Relaxed structures: Pm-3m LaPd3(100) on I4/mmm Gd2BiO2(001)

4 cells of LaPd3(100) on 5 of Gd2BiO2(001), with [001] along [2-10]; the film is strained by +3.7% and +3.7% in the plane and −3.6% along its normal. The learned potential PET-MAD placed the film on the substrate, for up to three pairs of terminations. DFT then relaxed up to 6 Å on each side of the interface, with the rest of the substrate held and the rest of the film rigid, and the same atoms of each slab alone.

The interface (10 Bi, 20 Gd, 12 La, 20 O and 36 Pd atoms), relaxed in r2SCAN+rVV10:
98
Lattice="3.8821 7.7642 0 -7.7642 3.8821 0 0 0 38.4" pbc="T T F"
Bi -3.891 3.882 7.387
Bi -0.009 3.882 7.387
Bi -3.891 7.764 7.387
Bi -0.009 7.764 7.387
Bi 3.873 7.764 7.387
Gd -1.952 1.942 9.85
Gd -5.835 5.824 9.85
Gd -1.952 5.824 9.85
Gd 1.93 5.824 9.85
Gd -1.952 9.706 9.85
O -0.009 1.942 10.954
O -5.832 3.883 10.954
O -1.95 3.883 10.954
O 1.932 3.883 10.954
O -3.891 5.825 10.954
O -0.009 5.825 10.954
O -1.95 7.765 10.954
O 1.932 7.765 10.954
O -3.891 9.707 10.954
O -0.009 9.707 10.954
Gd -3.893 3.885 12.033
Gd -0.011 3.885 12.033
Gd -3.893 7.767 12.033
Gd -0.011 7.767 12.033
Gd 3.871 7.767 12.033
Bi -1.941 1.941 14.233
Bi -5.823 5.823 14.233
Bi -1.941 5.823 14.233
Bi 1.941 5.823 14.233
Bi -1.941 9.705 14.233
Gd -3.885 3.891 16.475
Gd -0.001 3.885 16.494
Gd -3.888 7.754 16.475
Gd 0.004 7.762 16.474
Gd 3.867 7.764 16.475
O -0.026 1.939 17.621
O -5.835 3.864 17.592
O -1.946 3.907 17.619
O -3.88 5.821 17.628
O 0.016 5.827 17.622
O -5.823 7.748 17.628
O -1.94 7.769 17.59
O 1.935 7.765 17.627
O -3.879 9.697 17.59
O -0.019 9.711 17.594
Gd -1.988 1.962 18.715
Gd -5.833 5.782 18.707
Gd 1.971 5.818 18.731
Gd -1.924 5.861 18.737
Gd -1.954 9.691 18.748
Pd -4.797 3.741 20.916
Pd -3.18 7.682 20.888
Pd -0.119 8.394 20.875
Pd -3.91 10.676 20.921
Pd -0.831 1.777 21.14
Pd -2.019 4.428 21.087
Pd 0.609 5.585 21.098
Pd -5.963 6.851 21.163
Pd -2.027 9.537 22.8
La -3.043 2.609 22.913
Pd -3.974 5.671 22.88
La -1.208 6.652 22.901
Pd 1.83 7.582 22.866
La -4.927 8.71 22.928
La -6.761 4.653 22.957
Pd -0.117 3.708 23.075
Pd -1.071 1.725 24.938
Pd -4.927 3.686 24.945
Pd -2.088 4.673 24.932
Pd 0.848 5.697 24.933
Pd -5.88 6.643 24.94
Pd -3.03 7.621 24.937
Pd -0.126 8.541 24.933
Pd -3.961 10.522 24.947
La -3.019 2.742 26.918
Pd -0.099 3.712 26.916
La -6.901 4.683 26.918
Pd -3.981 5.653 26.916
La -1.078 6.624 26.918
Pd 1.842 7.594 26.916
La -4.96 8.565 26.918
Pd -2.04 9.535 26.916
Pd -1.071 1.773 28.969
Pd -4.953 3.714 28.969
Pd -2.032 4.685 28.97
Pd 0.87 5.655 28.969
Pd -5.914 6.626 28.97
Pd -3.012 7.596 28.969
Pd -0.091 8.567 28.97
Pd -3.973 10.508 28.97
Pd -0.093 3.71 30.679
Pd -3.975 5.651 30.679
Pd 1.848 7.592 30.679
Pd -2.034 9.533 30.679
La -3.007 2.745 31.06
La -6.889 4.686 31.06
La -1.066 6.627 31.06
La -4.948 8.568 31.06

The strained slab of Pm-3m LaPd3(100) alone (12 La and 36 Pd atoms), relaxed in r2SCAN+rVV10:
48
Lattice="3.8821 7.7642 0 -7.7642 3.8821 0 0 0 23.04" pbc="T T F"
Pd -1.078 1.761 6.532
Pd -4.96 3.702 6.532
Pd -2.049 4.672 6.532
Pd 0.863 5.643 6.532
Pd -5.931 6.613 6.532
Pd -3.019 7.584 6.532
Pd -0.108 8.554 6.532
Pd -3.99 10.495 6.532
La -3.019 2.73 8.352
La -6.901 4.671 8.352
La -1.077 6.612 8.352
La -4.96 8.553 8.352
Pd -0.107 3.701 8.457
Pd -3.989 5.642 8.457
Pd 1.834 7.583 8.457
Pd -2.048 9.524 8.457
Pd -1.078 1.761 10.431
Pd -4.96 3.702 10.431
Pd -2.047 4.67 10.431
Pd 0.863 5.643 10.431
Pd -5.929 6.611 10.431
Pd -3.019 7.584 10.431
Pd -0.106 8.552 10.431
Pd -3.988 10.493 10.431
La -3.022 2.73 12.376
Pd -0.103 3.7 12.374
La -6.904 4.671 12.376
Pd -3.985 5.641 12.374
La -1.081 6.612 12.376
Pd 1.838 7.582 12.374
La -4.963 8.553 12.376
Pd -2.044 9.523 12.374
Pd -1.075 1.761 14.428
Pd -4.957 3.702 14.428
Pd -2.036 4.673 14.429
Pd 0.866 5.643 14.428
Pd -5.918 6.614 14.429
Pd -3.016 7.584 14.428
Pd -0.095 8.555 14.429
Pd -3.977 10.496 14.429
Pd -0.097 3.698 16.137
Pd -3.979 5.639 16.137
Pd 1.844 7.58 16.137
Pd -2.038 9.521 16.137
La -3.011 2.732 16.519
La -6.893 4.674 16.519
La -1.07 6.615 16.519
La -4.952 8.556 16.519

The interface (10 Bi, 20 Gd, 12 La, 20 O and 36 Pd atoms), relaxed in r2SCAN+rVV10:
98
Lattice="3.8821 7.7642 0 -7.7642 3.8821 0 0 0 35.84" pbc="T T F"
Gd -1.943 1.944 6.673
Gd -5.825 5.826 6.673
Gd -1.943 5.826 6.673
Gd 1.939 5.826 6.673
Gd -1.943 9.708 6.673
O -3.884 1.944 7.624
O -0.002 1.944 7.624
O -5.825 3.884 7.627
O -1.942 3.884 7.627
O 1.94 3.884 7.627
O -3.884 5.827 7.624
O -0.002 5.827 7.624
O -1.942 7.766 7.627
O 1.94 7.766 7.627
O -3.884 9.709 7.624
Gd -0.004 0.002 8.847
Gd -3.886 3.884 8.847
Gd -0.004 3.884 8.847
Gd -3.886 7.766 8.847
Gd -0.004 7.766 8.847
Bi -1.941 1.941 10.897
Bi -5.823 5.823 10.897
Bi -1.941 5.823 10.897
Bi 1.941 5.823 10.897
Bi -1.941 9.705 10.897
Gd 0.001 0.003 12.981
Gd -3.854 3.907 13.05
Gd -0.021 3.913 13.05
Gd -3.86 7.74 13.051
Gd -0.027 7.746 13.051
O -3.882 1.945 14.148
O -0.006 1.95 14.11
O -5.817 3.893 14.111
O 1.942 3.886 14.147
O 1.936 7.761 14.111
O -3.874 9.703 14.112
O -1.944 3.919 14.257
O -3.848 5.83 14.257
O -0.033 5.824 14.257
O -1.937 7.735 14.257
Gd -1.933 1.93 15.251
Gd -5.837 5.82 15.251
Gd 1.956 5.834 15.252
Gd -1.947 9.724 15.252
Gd -1.941 5.827 15.431
Bi 0.001 0.005 17.118
Bi 0.182 3.497 17.577
Bi -4.269 3.709 17.576
Bi 0.392 7.951 17.576
Bi -4.064 8.157 17.576
Pd -1.435 1.397 18.983
Pd -6.371 5.322 18.982
Pd 2.495 6.332 18.985
Pd -2.441 10.259 18.98
Pd -2.116 3.943 19.073
Pd -0.051 5.652 19.072
Pd -3.827 6.006 19.076
Pd -1.763 7.713 19.068
La -3.88 1.945 20.89
La 1.942 3.885 20.892
La -7.761 3.886 21.209
La -1.938 5.828 21.295
Pd -0.953 2.898 21.353
Pd -4.867 4.842 21.354
Pd 0.992 6.811 21.354
Pd -2.923 8.755 21.35
Pd -1.965 1.001 23.168
Pd -2.924 3.832 23.17
Pd 0.056 4.841 23.17
Pd 2.891 5.799 23.168
Pd -6.765 5.852 23.169
Pd -3.933 6.815 23.169
Pd -0.951 7.821 23.169
Pd -1.913 10.653 23.168
La -0.002 0.004 25.157
La -3.884 1.945 25.157
Pd -0.964 2.915 25.155
La 1.939 3.886 25.157
Pd -4.846 4.856 25.155
La -1.943 5.827 25.157
Pd 0.977 6.797 25.155
Pd -2.905 8.738 25.155
Pd -1.936 0.977 27.209
Pd -5.818 2.918 27.209
Pd -2.897 3.889 27.21
Pd 0.005 4.859 27.209
Pd -6.779 5.83 27.21
Pd -3.877 6.8 27.209
Pd -0.956 7.771 27.21
Pd -4.838 9.712 27.21
Pd -0.958 2.914 28.919
Pd -4.84 4.855 28.919
Pd 0.983 6.796 28.919
Pd -2.899 8.737 28.919
La -3.872 1.948 29.3
La -7.754 3.889 29.3
La -1.931 5.83 29.3
La -5.813 7.771 29.3

The interface (10 Bi, 20 Gd, 12 La, 20 O and 36 Pd atoms), relaxed in r2SCAN+rVV10:
98
Lattice="3.8821 7.7642 0 -7.7642 3.8821 0 0 0 38.4" pbc="T T F"
Gd -1.943 1.944 7.577
Gd -5.825 5.826 7.577
Gd -1.943 5.826 7.577
Gd 1.939 5.826 7.577
Gd -1.943 9.708 7.577
O -3.884 1.944 8.528
O -0.002 1.944 8.528
O -5.825 3.884 8.531
O -1.942 3.884 8.531
O 1.94 3.884 8.531
O -3.884 5.827 8.528
O -0.002 5.827 8.528
O -1.942 7.766 8.531
O 1.94 7.766 8.531
O -3.884 9.709 8.528
Gd -0.004 0.002 9.751
Gd -3.886 3.884 9.751
Gd -0.004 3.884 9.751
Gd -3.886 7.766 9.751
Gd -0.004 7.766 9.751
Bi -1.941 1.941 11.801
Bi -5.823 5.823 11.801
Bi -1.941 5.823 11.801
Bi 1.941 5.823 11.801
Bi -1.941 9.705 11.801
Gd -0.01 3.882 13.941
Gd -3.882 7.784 13.95
Gd -3.878 3.861 13.961
Gd 3.857 7.739 13.979
Gd 0.017 7.799 13.986
O -0.022 1.924 15.084
O -5.828 3.848 15.112
O -1.931 3.884 15.091
O 1.928 3.878 15.054
O -3.877 5.822 15.056
O 0.01 5.841 15.089
O -1.941 7.808 15.113
O -3.903 9.694 15.136
O -3.87 1.96 15.157
O 1.935 7.768 15.167
Gd -5.841 5.815 16.142
Gd -1.928 5.846 16.156
Gd 1.926 5.8 16.247
Gd -1.931 1.956 16.269
Gd -1.955 9.711 16.269
Bi 0.148 3.792 18.424
Bi -4.411 7.396 18.458
Bi -3.142 4.287 18.562
Bi -3.943 11.014 18.644
Bi -0.112 8.457 18.661
La -1.278 2.005 20.823
La 0.978 5.98 20.758
La -5.217 4.019 20.871
Pd -5.937 6.947 20.907
La -2.782 7.949 21.006
Pd -2.078 4.984 21.067
Pd -0.122 8.91 21.385
Pd -4.038 10.783 21.372
Pd -0.098 3.998 22.825
Pd -6.943 5.132 22.918
Pd -4.064 5.972 22.878
Pd -5.013 8.748 22.936
Pd -3.067 3.168 22.958
Pd -1.035 6.775 22.955
Pd 1.798 7.876 23.026
Pd -2.056 9.901 23.067
Pd -2.075 4.993 24.95
Pd -0.136 8.862 24.908
Pd -4.019 10.819 24.905
La -1.116 2.113 24.955
La -4.987 4.067 24.988
La 0.85 5.913 24.976
Pd -5.96 6.931 24.97
La -3.041 7.872 24.971
Pd -3.045 3.049 26.903
Pd -0.134 4.021 26.903
Pd -6.927 4.99 26.903
Pd -4.016 5.962 26.903
Pd -1.104 6.931 26.903
Pd 1.808 7.903 26.903
Pd -4.986 8.872 26.903
Pd -2.075 9.844 26.903
Pd -2.076 4.992 28.866
Pd -5.958 6.933 28.866
Pd -0.135 8.874 28.866
Pd -4.017 10.815 28.866
La -1.101 2.082 28.993
La -4.983 4.023 28.993
La 0.84 5.964 28.993
La -3.042 7.905 28.993
Pd -3.048 3.05 30.79
Pd -0.138 4.026 30.789
Pd -6.93 4.991 30.79
Pd -4.021 5.967 30.789
Pd -1.107 6.932 30.79
Pd 1.803 7.908 30.789
Pd -4.989 8.873 30.79
Pd -2.079 9.849 30.789

The strained slab of Pm-3m LaPd3(100) alone (12 La and 36 Pd atoms), relaxed in r2SCAN+rVV10:
48
Lattice="3.8821 7.7642 0 -7.7642 3.8821 0 0 0 23.04" pbc="T T F"
La -1.117 2.086 6.594
La -4.999 4.027 6.594
La 0.824 5.968 6.594
La -3.058 7.909 6.594
Pd -2.086 4.995 6.963
Pd -5.968 6.936 6.963
Pd -0.145 8.877 6.963
Pd -4.027 10.818 6.963
Pd -3.057 3.055 8.649
Pd -0.145 4.024 8.649
Pd -6.94 4.996 8.649
Pd -4.027 5.965 8.649
Pd -1.116 6.937 8.649
Pd 1.796 7.906 8.649
Pd -4.999 8.878 8.649
Pd -2.086 9.847 8.649
La -1.117 2.083 10.692
La -4.999 4.024 10.692
Pd -2.087 4.994 10.667
La 0.824 5.965 10.692
Pd -5.969 6.935 10.667
La -3.058 7.906 10.692
Pd -0.146 8.876 10.667
Pd -4.028 10.817 10.667
Pd -3.058 3.052 12.633
Pd -0.147 4.024 12.634
Pd -6.94 4.994 12.633
Pd -4.029 5.965 12.634
Pd -1.117 6.934 12.633
Pd 1.794 7.906 12.634
Pd -4.999 8.876 12.633
Pd -2.088 9.848 12.634
Pd -2.089 4.995 14.597
Pd -5.971 6.936 14.597
Pd -0.148 8.877 14.597
Pd -4.03 10.818 14.597
La -1.114 2.085 14.723
La -4.996 4.027 14.723
La 0.827 5.967 14.723
La -3.055 7.909 14.723
Pd -3.061 3.053 16.52
Pd -0.152 4.029 16.52
Pd -6.943 4.994 16.52
Pd -4.034 5.97 16.52
Pd -1.12 6.935 16.52
Pd 1.789 7.911 16.52
Pd -5.002 8.876 16.52
Pd -2.093 9.852 16.52
